Relaxed structures: amorphous SiO2/HfO2 with an oxide layer of 75% Cs and 25% Al

Each slab has the added oxide between SiO2 below and HfO2 above. Learned potentials melted, quenched and relaxed it. DFT then relaxed only its middle, for up to 12 steps.

A slab (Al2Cs6Hf24O102Si24), relaxed in r2SCAN:
158
Lattice="10.5 0 0 0 10.5 0 0 0 30" pbc="T T F"
O 4.412 6.795 5.244
O 7.144 5.593 5.345
O 6.762 8.245 5.383
O 9.366 8.758 5.392
O 7.743 0.365 5.578
O 1.712 7.989 5.574
O 9.973 4.476 5.826
O 1.966 5.513 5.78
Si 6.051 6.814 5.759
Si 2.872 6.86 5.964
Si 7.913 9.271 5.972
O 7.751 3.126 6.123
Si 8.308 4.665 6.149
Si 0.274 8.526 6.212
O 5.55 1.588 6.253
Si 7.18 1.645 6.453
Si 0.908 4.649 6.686
O 0.64 10.018 6.703
O 3.124 0.401 6.804
O 1.903 3.441 7.209
Si 4.538 0.977 7.371
O 5.881 6.712 7.371
O 10.245 7.582 7.411
O 8.402 5.485 7.546
O 3.268 7.054 7.542
O 7.734 9.245 7.621
Si 1.796 0.036 7.674
O 4.245 4.676 7.746
O 7.498 1.3 8.031
O 0.429 5.288 8.118
Si 4.544 6.226 8.129
Si 3.195 3.532 8.221
Si 9.655 6.299 8.196
O 5.365 10.351 8.222
O 4.045 2.17 8.329
O 1.057 1.199 8.569
Si 6.973 10.341 8.58
O 2.264 9.379 8.72
O 4.715 6.404 9.706
O 9.218 6.721 9.677
O 2.819 3.867 9.756
Si 0.855 1.32 10.153
O 7.18 10.246 10.179
Si 2.57 9.565 10.281
O 0.55 2.875 10.415
O 2.247 0.624 10.723
O 4.109 9.312 10.692
O 10.199 0.443 10.86
Si 1.732 3.874 10.938
O 6.993 5.891 10.903
Si 8.366 6.693 11.058
O 1.626 8.53 11.086
O 1.177 5.352 11.248
Si 5.355 5.934 11.162
Cs 5.022 2.048 11.486
O 8.028 8.207 11.515
Si 7.401 9.656 11.706
O 4.798 4.661 11.841
O 5.061 7.24 12.136
Si 4.571 8.746 12.149
O 9.324 6.101 12.219
O 2.178 3.141 12.322
Si 10.048 0.382 12.497
O 5.935 9.638 12.477
O 8.438 0.034 12.619
Si 0.354 5.764 12.598
Si 1.605 8.55 12.713
O 10.459 1.807 13.137
O 3.205 8.883 13.107
O 0.531 9.714 13.126
O 1.106 7.09 13.227
Si 1.104 2.958 13.594
O 0.36 4.474 13.581
O 1.79 2.677 14.954
Cs 3.655 5.27 15.089
Cs 0.385 4.412 16.901
Cs 1.841 0.486 17.089
O 1.538 7.368 17.08
Cs 6.513 8.671 17.142
Cs 6.666 2.216 17.212
O 9.25 6.784 17.457
O 4.146 6.579 17.646
Al 0.008 7.936 17.774
O 9.951 9.609 17.894
O 4.667 3.858 18.053
O 6.818 6.231 18.226
Al 5.274 5.506 18.457
Hf 2.561 6.907 18.74
Hf 8.528 6.329 19.258
O 5.411 0.787 19.383
O 2.247 4.901 19.41
O 0.421 7.426 19.42
O 0.012 1.589 19.486
O 2.587 8.756 19.508
O 7.989 1.384 19.576
O 7.602 4.34 19.609
O 10.022 4.828 19.649
O 2.842 1.506 19.671
O 8.175 8.422 19.672
Hf 9.253 10.258 19.682
Hf 3.73 3.406 19.85
O 5.256 8.411 19.851
Hf 9.188 3.054 20.183
O 4.882 5.304 20.193
Hf 4.063 10.035 20.207
O 0.165 10.056 21.037
Hf 6.498 1.26 21.091
Hf 1.368 1.432 21.109
O 5.284 2.931 21.098
Hf 6.706 8.492 21.144
Hf 6.454 4.651 21.223
Hf 1.018 5.062 21.198
Hf 1.135 8.209 21.212
O 7.396 6.529 21.381
O 2.489 6.659 21.463
O 7.928 10.175 21.54
O 0.088 3.129 21.564
O 2.574 3.245 21.585
O 7.808 3.006 21.708
O 10.417 6.649 21.711
O 2.61 10.217 21.673
O 5.379 10.155 21.715
O 1.433 1.378 23.279
O 6.679 1.379 23.303
O 1.432 4.877 23.279
O 6.678 4.879 23.302
O 1.431 8.377 23.279
O 6.678 8.378 23.303
O 3.961 1.371 23.488
O 9.206 1.381 23.486
O 3.96 4.873 23.485
O 9.205 4.878 23.487
O 3.961 8.374 23.488
O 9.203 8.379 23.489
Hf 2.846 3.122 23.764
Hf 8.091 3.128 23.785
Hf 2.846 6.624 23.764
Hf 8.091 6.627 23.784
Hf 2.847 10.123 23.767
Hf 8.091 10.129 23.784
Hf 0.183 1.378 24.866
Hf 5.426 1.372 24.886
Hf 0.183 4.877 24.866
Hf 5.425 4.873 24.884
Hf 0.182 8.377 24.866
Hf 5.426 8.372 24.886
O 1.477 3.124 25.235
O 1.475 6.628 25.233
O 1.474 10.127 25.234
O 4.279 3.123 25.302
O 6.722 3.126 25.26
O 9.537 3.129 25.302
O 4.278 6.622 25.302
O 6.722 6.624 25.259
O 9.536 6.627 25.301
O 4.278 10.122 25.307
O 6.721 10.126 25.258
O 9.535 10.13 25.301

A slab (Al2Cs6Hf24O102Si24), relaxed in r2SCAN:
158
Lattice="10.5 0 0 0 10.5 0 0 0 30" pbc="T T F"
O 4.008 6.889 5.255
O 0.987 2.714 5.393
O 1.86 5.415 5.382
O 1.375 8.033 5.439
O 0.278 0.039 5.586
O 5.607 4.732 5.626
O 6.736 7.254 5.64
O 9.162 8.438 5.793
Si 5.41 6.345 5.95
Si 2.464 6.873 5.852
O 5.872 1.86 5.976
Si 0.933 4.253 6.015
O 9.908 4.815 6.12
Si 0.179 8.973 6.092
Si 1.073 1.298 6.245
O 6.916 9.828 6.239
Si 6.163 3.413 6.443
Si 7.649 8.38 6.431
O 2.594 0.757 6.466
O 7.766 3.491 6.462
Si 6.219 0.589 6.973
Si 8.824 4.387 7.261
O 1.383 4.031 7.544
O 5.21 6.527 7.548
O 2.664 7.051 7.472
O 4.829 0.07 7.669
O 0.377 8.959 7.691
O 0.527 1.597 7.775
Si 3.307 0.58 7.921
O 5.564 3.476 7.944
O 8.032 5.595 7.941
O 7.77 8.082 8.041
O 7.292 1.156 8.086
Si 3.836 6.4 8.399
O 3.392 2.081 8.544
Si 0.557 3.048 8.523
O 9.531 3.603 8.501
O 3.46 4.846 8.522
Si 4.21 3.451 8.807
O 2.446 10.055 8.883
Si 7.942 6.79 8.991
Si 1.104 9.155 9.126
Si 7.407 0.955 9.703
O 9.308 6.858 9.813
O 4.134 7.209 9.753
O 1.291 7.67 9.823
O 6.721 6.531 10.011
O 0.929 3.266 10.093
O 8.802 0.462 10.258
O 7.202 2.461 10.263
O 0.363 9.987 10.256
O 6.265 10.482 10.331
O 4.547 3.5 10.402
Si 5.382 6.975 10.786
Si 0.071 7.106 10.779
O 8.995 4.193 11.124
Si 0.103 4.065 11.294
O 0.58 5.644 11.4
Si 9.559 9.911 11.357
Si 7.755 3.229 11.538
Cs 2.972 1.137 11.661
O 5.631 8.289 11.652
O 4.804 5.815 11.758
Si 6.442 9.738 11.812
Si 4.899 4.173 11.878
O 10.197 8.252 11.857
O 8.048 9.412 11.988
O 6.52 4.014 12.198
O 10.194 0.418 12.548
O 0.344 3.095 12.589
O 8.328 2.268 12.723
O 5.735 0.012 12.984
O 4.038 3.525 13.011
Cs 2.832 7.968 12.952
Si 9.853 1.866 13.242
Cs 5.927 2.021 14.739
O 9.932 1.895 14.808
Cs 2.219 3.264 15.147
Cs 8.546 9.474 15.165
Cs 8.52 4.771 15.289
O 3.1 6.731 15.579
Al 1.543 6.804 16.336
Al 4.649 6.767 16.335
O 0.62 8.29 16.349
O 0.613 5.311 16.386
O 5.592 5.293 16.406
O 5.616 8.225 16.406
O 6.784 3.14 18.115
O 1.755 6.805 18.123
O 6.787 10.469 18.096
O 1.544 3.206 18.156
O 4.255 3.153 18.195
O 9.553 3.303 18.18
O 4.488 6.787 18.21
O 9.64 6.804 18.242
O 9.55 10.344 18.162
O 1.545 10.436 18.151
O 4.266 10.452 18.209
Hf 5.506 4.78 18.309
Hf 0.409 8.655 18.301
Hf 5.508 8.82 18.274
Hf 0.398 4.993 18.37
Hf 0.368 1.562 18.588
Hf 5.615 1.548 18.7
O 7.141 5.253 19.426
O 7.135 8.362 19.415
Hf 8.216 10.274 19.648
Hf 2.9 3.302 19.74
Hf 8.214 3.335 19.658
Hf 3.034 6.814 19.717
Hf 2.896 10.31 19.731
Hf 8.411 6.817 19.766
O 1.834 5.065 19.886
O 1.83 8.552 19.858
O 7.087 1.55 20.069
O 1.771 1.562 20.064
O 4.358 5.002 20.127
O 4.353 8.593 20.118
O 4.314 1.561 20.245
O 9.578 1.56 20.153
O 9.579 5.006 20.18
O 9.578 8.618 20.169
O 3.188 3.304 21.848
O 8.439 3.307 21.836
O 3.188 6.803 21.848
O 8.442 6.809 21.833
O 3.185 10.311 21.848
O 8.439 10.318 21.833
O 0.47 3.308 22.039
O 5.717 3.305 22.041
O 0.471 6.805 22.035
O 5.717 6.808 22.034
O 0.468 10.309 22.041
O 5.714 10.308 22.035
Hf 4.6 1.557 22.331
Hf 9.854 1.56 22.321
Hf 4.603 5.056 22.328
Hf 9.856 5.056 22.318
Hf 4.602 8.557 22.328
Hf 9.858 8.557 22.317
Hf 1.94 3.305 23.433
Hf 7.194 3.306 23.424
Hf 1.939 6.803 23.431
Hf 7.193 6.808 23.418
Hf 1.938 10.306 23.434
Hf 7.191 10.308 23.42
O 3.236 1.556 23.809
O 8.488 1.56 23.797
O 3.237 5.052 23.804
O 6.047 5.06 23.849
O 8.487 5.059 23.789
O 0.795 8.554 23.849
O 3.237 8.555 23.804
O 6.048 8.559 23.848
O 8.489 8.56 23.786
O 0.792 1.558 23.855
O 6.046 1.555 23.853
O 0.792 5.057 23.855

A slab (Al2Cs6Hf24O102Si24), relaxed in r2SCAN:
158
Lattice="10.5 0 0 0 10.5 0 0 0 30" pbc="T T F"
O 7.545 0.778 5.25
O 10.329 0.141 5.366
O 1.851 8.677 5.478
O 4.796 1.503 5.594
O 2.276 0.732 5.744
O 2.401 5.958 5.696
O 6.737 3.185 5.762
Si 8.825 0.057 5.978
Si 6.364 1.635 6.007
O 4.416 7.71 5.979
O 8.548 8.969 5.973
Si 2.773 7.508 6.131
Si 1.202 10.078 6.071
O 6.147 5.694 6.173
O 2.776 3.269 6.254
Si 3.366 1.736 6.361
O 0.393 4.509 6.71
Si 2.027 4.667 6.663
Si 6.69 4.343 6.874
O 9.346 6.672 6.914
Si 5.548 6.995 6.935
Si 8.456 7.984 7.239
O 8.212 4.478 7.417
O 6.854 7.806 7.447
O 8.913 0.657 7.51
Si 9.656 5.201 7.525
O 6.475 1.238 7.589
O 2.497 7.604 7.73
O 0.888 9.844 7.662
O 3.584 1.217 7.876
O 5.593 3.934 8.016
O 2.55 5.073 8.152
O 4.798 6.534 8.295
O 9.142 8.653 8.543
Si 7.773 1.135 8.572
Si 3.217 6.475 8.641
Si 0.05 9.358 8.964
O 10.115 5.268 9.073
O 8.261 2.54 9.232
Si 3.811 1.27 9.44
Si 5.28 3.716 9.614
O 7.388 0.211 9.844
O 5.169 2.103 9.812
O 0.874 8.261 9.865
O 2.503 2.035 10.016
O 10.267 0.035 10.068
O 4.015 10.335 10.119
O 3.088 6.78 10.174
O 3.901 4.18 10.334
O 6.607 4.308 10.362
Si 7.874 3.312 10.611
Si 10.385 4.995 10.629
O 1.289 4.264 10.85
Si 2.61 3.352 10.959
O 9.123 4.14 11.199
Si 7.29 0.618 11.431
O 10.354 6.393 11.433
Si 0.767 7.746 11.415
O 7.375 2.22 11.675
Si 3.591 7.077 11.702
Si 4.407 10.038 11.676
Si 10.183 10.419 11.711
O 4.484 8.451 11.8
O 5.92 0.044 12.039
O 8.627 0.08 12.166
O 10.466 8.901 12.209
O 2.101 7.49 12.284
O 0.728 0.946 12.368
O 4.435 5.966 12.365
O 2.676 2.759 12.471
O 3.306 0.212 12.635
Cs 7.138 6.61 12.708
Si 2.167 1.304 13.118
O 2.002 1.304 14.684
Cs 3.593 4.807 14.656
O 5.822 3.942 15.966
Cs 8.676 3.248 16.136
O 1.348 3.747 16.164
Cs 3.887 8.956 16.427
Cs 9.999 8.731 16.527
Hf 1.614 1.919 16.7
O 6.529 1.37 17.094
Al 1.409 5.224 17.084
O 10.376 6.014 17.098
O 2.718 6.345 17.107
O 10.462 0.978 17.155
O 3.561 1.6 17.221
Hf 5.186 2.846 17.36
Cs 6.823 6.326 17.643
O 4.551 4.476 18.623
O 4.644 7.493 18.743
O 1.574 2.089 18.801
O 8.786 4.588 18.829
O 1.522 4.771 18.834
O 8.541 9.994 18.778
Hf 6.854 0.653 18.918
O 4.951 10.153 18.908
Hf 10.209 6.027 19.121
O 1.684 10.06 19.113
Hf 3.115 6.342 19.214
O 8.998 7.485 19.233
Hf 10.292 0.776 19.286
Hf 3.292 0.841 19.383
O 8.369 1.919 19.371
O 5.544 2.185 19.401
O 1.246 7.364 19.6
Hf 5.014 8.656 20.408
Hf 1.556 3.484 20.452
Hf 8.647 3.565 20.462
Hf 4.931 3.752 20.476
Hf 8.34 8.811 20.501
O 6.713 7.674 20.579
Al 1.815 8.814 20.608
O 10.424 2.293 20.677
O 3.285 2.389 20.674
O 3.283 7.681 20.82
O 6.798 4.434 20.889
O 10.334 4.881 20.925
O 3.239 4.952 20.89
O 10.275 9.9 20.861
O 6.799 10.245 20.869
O 3.292 10.137 20.991
O 1.544 3.685 22.591
O 5.045 3.685 22.589
O 8.548 3.687 22.587
O 1.537 8.937 22.584
O 5.046 8.935 22.584
O 8.556 8.937 22.584
O 1.544 0.964 22.778
O 5.046 0.96 22.78
O 8.547 0.963 22.775
O 1.543 6.211 22.78
O 5.044 6.21 22.781
O 8.545 6.213 22.776
Hf 3.292 5.096 23.074
Hf 6.795 5.097 23.071
Hf 10.293 5.094 23.072
Hf 3.293 10.35 23.067
Hf 6.798 10.348 23.066
Hf 10.296 10.345 23.069
Hf 1.544 2.43 24.173
Hf 5.046 2.432 24.171
Hf 8.547 2.43 24.169
Hf 1.542 7.684 24.168
Hf 5.045 7.683 24.168
Hf 8.547 7.683 24.167
O 3.295 3.725 24.547
O 6.797 3.725 24.542
O 10.291 3.723 24.545
O 3.291 8.976 24.535
O 6.798 8.975 24.536
O 10.296 8.974 24.547
O 3.295 1.284 24.595
O 6.796 1.283 24.594
O 10.295 1.28 24.596
O 3.293 6.536 24.596
O 6.795 6.535 24.594
O 10.292 6.531 24.596

A slab (Al2Cs6Hf24O102Si24), relaxed in r2SCAN:
158
Lattice="10.5 0 0 0 10.5 0 0 0 30" pbc="T T F"
O 3.939 5.173 5.308
O 6.318 6.711 5.285
O 1.421 1.264 5.539
O 8.316 8.392 5.463
O 9.181 1.003 5.605
O 1.202 4.577 5.603
O 3.978 0.631 5.74
O 0.269 9.429 5.739
O 8.992 4.563 5.801
O 10.44 6.802 5.811
O 5.67 9.144 5.771
O 6.534 1.057 5.964
Si 5.37 5.598 5.976
Si 6.825 8.054 6.046
Si 0.126 0.5 6.122
O 6.305 4.277 6.133
Si 2.709 4.539 6.196
Si 9.786 8.22 6.17
Si 10.389 5.257 6.284
Si 5.329 0.082 6.414
Si 2.78 1.459 6.408
O 3.137 3.019 6.493
Si 7.97 1.132 6.686
Si 7.769 4.099 6.791
O 8.038 2.604 7.322
O 4.993 6.322 7.377
O 2.613 5.385 7.58
O 0.086 0.824 7.735
O 7.034 8.044 7.675
O 9.595 8.329 7.785
O 8.042 10.459 7.798
O 2.591 0.856 7.909
O 10.423 5.112 7.918
O 5.168 0.045 8.037
O 7.86 4.992 8.141
Si 3.793 6.082 8.42
Si 8.206 8.943 8.364
Si 1.27 0.757 8.836
Si 9.235 4.966 9.01
O 3.385 7.474 9.094
O 4.288 4.789 9.29
Si 5.02 0.577 9.622
O 1.314 9.884 9.678
O 4.199 2.077 9.942
O 9.859 3.753 9.884
O 8.173 8.857 9.943
O 0.996 1.814 9.958
O 8.926 6.069 10.172
O 6.463 0.828 10.332
Si 3.786 3.659 10.325
O 4.33 9.739 10.312
Si 3.757 8.21 10.51
Si 0.673 3.19 10.645
O 2.147 3.908 10.574
O 4.679 7.1 11.231
Si 1.303 9.557 11.294
O 2.397 8.315 11.39
Si 8.75 8.866 11.443
O 6.639 5.518 11.537
Si 8.159 5.989 11.614
O 10.354 8.803 11.576
O 4.395 4.27 11.712
Si 7.114 0.99 11.863
O 8.102 2.334 11.867
Si 5.125 5.751 12.103
O 8.186 10.217 12.121
O 0.193 3.089 12.194
O 8.253 7.507 12.222
O 1.586 0.163 12.361
O 8.9 4.894 12.565
Si 9.121 3.265 12.729
O 6.034 0.942 12.988
Cs 1.779 6.007 13.122
Cs 3.581 1.941 13.518
O 4.802 6.006 13.61
O 9.13 2.881 14.275
Cs 10.233 10.392 14.49
Cs 6.157 9.934 15.389
O 6.451 2.888 15.645
Al 8.204 2.879 15.785
Cs 6.253 6.019 15.998
O 8.623 1.308 16.507
Cs 1.235 2.939 16.626
O 8.828 4.213 16.773
O 3.793 1.191 17.009
Hf 5.284 2.573 17.191
O 4.096 4.238 17.22
O 6.1 0.874 18.134
Hf 8.147 1.051 18.412
O 7.1 3.068 18.438
O 10.467 9.291 18.647
Hf 8.75 4.461 18.74
O 7.754 6.311 18.697
O 7.896 9.523 18.719
O 10.243 6.088 18.775
O 5.085 9.181 18.805
Hf 3.939 0.47 18.939
O 9.739 2.545 18.906
O 5.05 6.357 18.875
Hf 3.799 4.703 19.131
O 4.504 2.665 19.222
Hf 9.064 7.882 19.216
Al 4.019 7.84 19.48
O 2 1.121 19.563
O 1.912 4.099 19.605
O 2.725 6.544 19.641
O 2.817 9.215 19.576
Hf 1.006 9.766 20.212
Hf 0.682 2.519 20.315
Hf 0.962 5.917 20.323
Hf 6.461 9.642 20.301
O 7.483 1.04 20.417
Hf 6.24 2.673 20.36
Hf 6.464 6.192 20.365
O 7.484 4.389 20.466
O 7.652 7.92 20.689
O 4.97 0.691 20.768
O 10.218 4.342 20.846
O 4.973 4.513 20.83
O 10.489 7.829 20.777
O 10.297 0.784 20.889
O 5.064 7.859 20.924
O 0.964 2.594 22.484
O 6.215 2.595 22.486
O 0.965 6.104 22.482
O 6.215 6.1 22.486
O 0.966 9.601 22.483
O 6.215 9.601 22.486
O 3.687 2.604 22.68
O 8.937 2.605 22.68
O 3.688 6.104 22.681
O 8.936 6.104 22.678
O 3.687 9.603 22.679
O 8.939 9.602 22.679
Hf 4.803 0.854 22.969
Hf 10.053 0.854 22.967
Hf 4.802 4.354 22.973
Hf 10.05 4.355 22.969
Hf 4.802 7.855 22.97
Hf 10.053 7.854 22.967
Hf 2.217 2.601 24.069
Hf 7.467 2.601 24.07
Hf 2.216 6.103 24.068
Hf 7.467 6.103 24.071
Hf 2.217 9.602 24.068
Hf 7.469 9.602 24.07
O 0.923 0.853 24.44
O 6.175 0.854 24.442
O 0.924 4.355 24.438
O 6.174 4.353 24.444
O 0.923 7.855 24.44
O 6.174 7.857 24.442
O 3.364 0.853 24.493
O 8.615 0.852 24.493
O 3.364 4.353 24.496
O 8.615 4.355 24.496
O 3.364 7.853 24.494
O 8.616 7.851 24.494

A slab (Al2Cs6Hf24O102Si24), relaxed in r2SCAN:
158
Lattice="10.5 0 0 0 10.5 0 0 0 30" pbc="T T F"
O 1.486 5.811 5.151
O 1.448 0.438 5.445
O 2.027 2.975 5.407
O 0.643 8.482 5.508
O 9.312 0.175 5.826
O 3.98 1.221 5.822
O 10.128 4.132 5.904
Si 1.259 4.335 5.864
O 6.756 0.891 5.988
Si 2.407 1.551 6.141
Si 1.515 7.2 6.06
O 5.111 9.277 6.069
Si 0.287 9.986 6.067
O 3.102 7.544 6.274
Si 5.26 0.381 6.393
Si 8.188 0.898 6.8
Si 4.492 8.036 6.952
O 8.543 2.497 7.127
O 7.865 5.227 7.081
O 5.612 6.841 7.148
Si 9.067 4.085 7.159
O 1.867 4.511 7.368
O 0.76 6.857 7.466
O 0.387 9.993 7.69
O 2.063 1.444 7.771
Si 6.961 6.324 7.946
O 5.217 0.581 7.994
O 8.077 10.421 8.145
Si 0.943 5.465 8.288
O 10.018 4.666 8.41
O 7.754 7.709 8.379
O 4.125 8.691 8.409
Si 0.948 0.635 8.691
O 10.341 1.781 8.983
O 6.41 5.337 9.138
Si 7.742 9.165 9.14
Si 4.861 9.972 9.102
O 6.245 9.351 9.638
O 8.289 3.427 9.675
O 1.311 5.743 9.828
O 1.466 0.026 10.082
Cs 3.69 3.183 10.118
Si 9.68 2.682 10.152
Si 7.334 4.601 10.244
O 4.236 0.196 10.37
O 8.689 9.171 10.452
O 0.279 3.606 10.843
O 8.171 5.827 10.857
O 9.175 1.624 11.248
Si 0.996 5.014 11.328
O 6.413 3.899 11.382
Si 1.507 10.016 11.646
O 0.311 8.952 11.895
Si 9.192 9.053 11.992
O 2.93 9.392 12.048
Si 4.392 10.21 11.975
O 2.347 4.855 12.061
O 10.306 5.702 12.282
Si 8.737 6.056 12.353
O 5.543 9.29 12.441
O 1.323 0.761 12.634
O 4.341 1.201 12.675
O 8.626 7.663 12.694
Si 9 1.502 12.834
Si 6.77 3.68 12.967
O 8.847 10.356 12.964
O 7.65 2.338 13.261
O 7.748 5.036 13.288
Cs 3.95 6.888 13.421
O 10.188 2.245 13.684
O 5.308 3.476 13.677
Si 1.233 1.65 13.993
Si 4.227 2.164 13.979
O 2.612 2.56 14.014
Cs 6.875 9.09 14.966
O 4.73 1.509 15.336
O 1.014 0.976 15.425
O 4.453 7.776 16.058
Cs 9.378 3.299 16.565
Cs 5.125 4.956 16.607
Al 1.798 1.105 16.989
O 2.691 2.597 17.167
Cs 1.825 6.572 17.293
O 2.966 10.351 17.292
Hf 4.727 1.187 17.363
Al 5.095 8.368 17.519
O 5.901 10.05 17.694
O 6.2 2.476 17.824
O 6.534 7.337 17.818
O 1.052 1.121 18.648
O 0.495 4.267 18.716
O 3.942 8.445 18.935
O 8.751 1.242 19.023
O 3.397 4.585 19.009
O 8.187 4.716 19.142
O 8.87 8.28 19.095
O 1.103 8.488 19.06
O 3.718 1.362 19.175
Hf 2.063 3.105 19.15
Hf 2.354 9.925 19.321
Hf 7.623 9.946 19.379
Hf 7.354 2.785 19.518
Hf 7.467 6.706 19.451
O 6.465 0.9 20.182
O 5.707 6.192 20.256
O 6.527 8.572 20.312
Hf 10.004 4.706 20.523
O 5.771 3.293 20.609
O 0.558 6.354 20.636
Hf 10.295 8.193 20.61
Hf 10.126 1.21 20.669
Hf 4.342 4.806 20.713
Hf 4.72 1.471 20.849
O 0.696 2.921 20.786
Hf 4.671 8.04 20.752
O 0.878 10.143 20.888
O 8.644 2.924 21.14
O 3.679 9.973 21.084
O 8.748 10.041 21.099
O 3.293 2.999 21.176
O 8.612 6.523 21.161
O 3.39 6.537 21.252
O 4.589 1.246 22.841
O 9.836 1.256 22.829
O 4.593 4.749 22.839
O 9.838 4.753 22.833
O 4.593 8.241 22.844
O 9.84 8.25 22.834
O 2.062 1.242 23.025
O 7.309 1.256 23.033
O 2.063 4.741 23.027
O 7.311 4.758 23.038
O 2.067 8.24 23.032
O 7.311 8.253 23.036
Hf 3.179 2.993 23.319
Hf 8.424 3.006 23.318
Hf 3.181 6.489 23.322
Hf 8.426 6.505 23.322
Hf 3.179 9.992 23.324
Hf 8.424 10.005 23.316
Hf 0.589 1.244 24.413
Hf 5.84 1.251 24.427
Hf 0.59 4.742 24.417
Hf 5.84 4.752 24.429
Hf 0.591 8.242 24.418
Hf 5.842 8.249 24.431
O 1.738 2.99 24.84
O 4.546 3.001 24.796
O 6.989 3.003 24.849
O 9.797 3.001 24.789
O 1.736 6.489 24.841
O 4.543 6.493 24.804
O 9.795 6.5 24.795
O 1.734 9.991 24.841
O 4.543 9.998 24.802
O 6.986 10.003 24.846
O 9.793 10.005 24.787
O 6.988 6.505 24.855

A slab (Al2Cs6Hf24O102Si24), relaxed in r2SCAN:
158
Lattice="10.5 0 0 0 10.5 0 0 0 30" pbc="T T F"
O 3.78 10.468 5.175
O 1.109 0.936 5.254
O 6.567 9.819 5.434
O 9.047 0.356 5.464
O 8.426 7.992 5.592
Si 2.573 0.771 5.934
Si 8.095 9.594 5.966
Si 10.237 1.318 6.089
O 10.096 2.97 6.099
O 6.473 6.124 6.091
Si 5.128 10.182 6.099
O 3.135 2.263 6.273
O 8.878 5.301 6.338
Si 7.968 6.648 6.448
O 5.051 3.951 6.618
O 5.435 1.147 6.781
O 4.681 8.892 6.984
Si 4.541 2.48 7.069
Si 9.962 4.317 7.061
Si 5.628 5.337 7.241
O 0.673 5.413 7.34
O 2.347 10.496 7.37
O 10.433 0.871 7.643
O 8.275 9.634 7.579
O 4.578 6.407 7.849
O 2.32 7.533 7.759
O 7.896 7.128 8.017
Si 3.906 7.888 7.998
Si 0.96 6.769 8.234
O 10.276 7.886 8.222
O 6.603 4.826 8.44
Si 1.273 0.52 8.474
O 9.624 3.639 8.508
Si 8.754 8.41 8.53
O 4.354 2.448 8.676
O 1.805 1.869 9.148
O 3.952 8.719 9.373
O 1.463 6.105 9.69
O 1.029 9.99 9.684
Si 3.244 2.216 9.795
O 8.065 8.787 9.94
Si 6.896 5.33 9.976
Si 9.482 3.925 10.1
O 8.509 5.232 10.265
O 2.907 3.673 10.418
O 6.407 6.831 10.438
O 3.807 0.816 10.552
Si 4.022 9.661 10.673
O 8.794 2.659 10.811
Si 1.836 4.886 10.759
O 0.353 4.194 10.915
O 6.139 4.258 10.896
Si 6.861 8.291 10.969
O 5.541 9.27 11.209
Si 1.138 9.763 11.294
O 10.324 8.822 11.607
O 2.687 9.25 11.572
O 8.265 0.319 11.757
O 2.444 5.468 12.128
O 0.885 0.565 12.229
Si 8.34 1.902 12.163
O 7.77 8.324 12.342
Si 8.956 9.447 12.341
Si 6.074 3.986 12.504
O 6.948 2.561 12.704
O 4.514 3.721 12.862
O 6.705 5.203 13.327
O 9.466 1.985 13.356
Si 3.304 4.786 13.446
Cs 9.608 5.812 13.577
Si 0.04 0.742 13.676
O 9.547 9.892 13.783
Cs 3.682 1.104 14.07
O 4.136 5.974 14.144
O 2.295 3.937 14.299
Al 5.803 5.953 14.75
O 0.972 0.856 14.903
O 6.334 7.517 15.317
O 6.129 4.79 15.992
Cs 7.133 1.548 16.157
Cs 0.49 3.245 16.308
Cs 1.669 8.721 16.258
O 4.863 9.587 17.02
Hf 6.512 8.409 17.063
Cs 3.888 3.171 17.352
Al 7.036 5.048 17.443
O 8.068 9.586 17.479
O 8.213 3.733 17.621
O 7.933 6.591 17.613
O 2.309 0.708 18.393
O 5.72 5.089 18.736
O 5.195 1.135 18.813
O 2.774 5.176 18.784
O 0.112 8.269 18.789
O 0.089 4.797 18.858
O 5.637 7.944 18.859
O 2.951 8.175 18.888
Hf 3.87 10.116 18.854
O 9.992 1.304 18.956
Hf 9.407 6.527 19.139
Hf 9.197 9.843 19.203
Hf 9.21 3.247 19.337
Hf 4.014 6.531 19.395
O 8.347 8.004 20.016
O 8.289 5.123 20.085
O 7.504 2.733 20.189
O 7.557 10.325 20.243
Hf 1.331 1.216 20.251
O 2.337 2.905 20.265
Hf 1.524 4.732 20.4
Hf 6.135 1.302 20.5
Hf 6.441 4.573 20.548
Hf 1.466 8.283 20.482
Hf 6.535 8.45 20.583
O 2.512 10.062 20.613
O 0.098 6.559 20.881
O 2.678 6.553 20.902
O 5.124 9.942 20.902
O 10.47 9.937 20.881
O 5.161 3.062 21.024
O 10.43 3.095 20.962
O 5.469 6.5 20.977
O 1.17 1.265 22.616
O 6.423 1.265 22.622
O 1.173 4.761 22.614
O 6.422 4.766 22.622
O 1.172 8.262 22.616
O 6.425 8.262 22.62
O 3.897 1.268 22.818
O 9.143 1.266 22.809
O 3.896 4.768 22.816
O 9.145 4.769 22.809
O 3.895 8.269 22.818
O 9.147 8.266 22.81
Hf 5.011 3.019 23.107
Hf 10.26 3.017 23.096
Hf 5.009 6.519 23.108
Hf 10.261 6.517 23.097
Hf 5.011 10.018 23.109
Hf 10.26 10.018 23.098
Hf 2.424 1.266 24.202
Hf 7.677 1.264 24.204
Hf 2.423 4.764 24.202
Hf 7.679 4.767 24.203
Hf 2.422 8.266 24.203
Hf 7.679 8.263 24.204
O 1.13 3.017 24.57
O 3.572 3.017 24.63
O 6.384 3.019 24.579
O 8.824 3.017 24.622
O 1.13 6.517 24.571
O 3.569 6.517 24.631
O 6.383 6.521 24.578
O 8.827 6.515 24.627
O 1.131 10.016 24.571
O 3.571 10.017 24.633
O 6.385 10.016 24.578
O 8.826 10.015 24.625
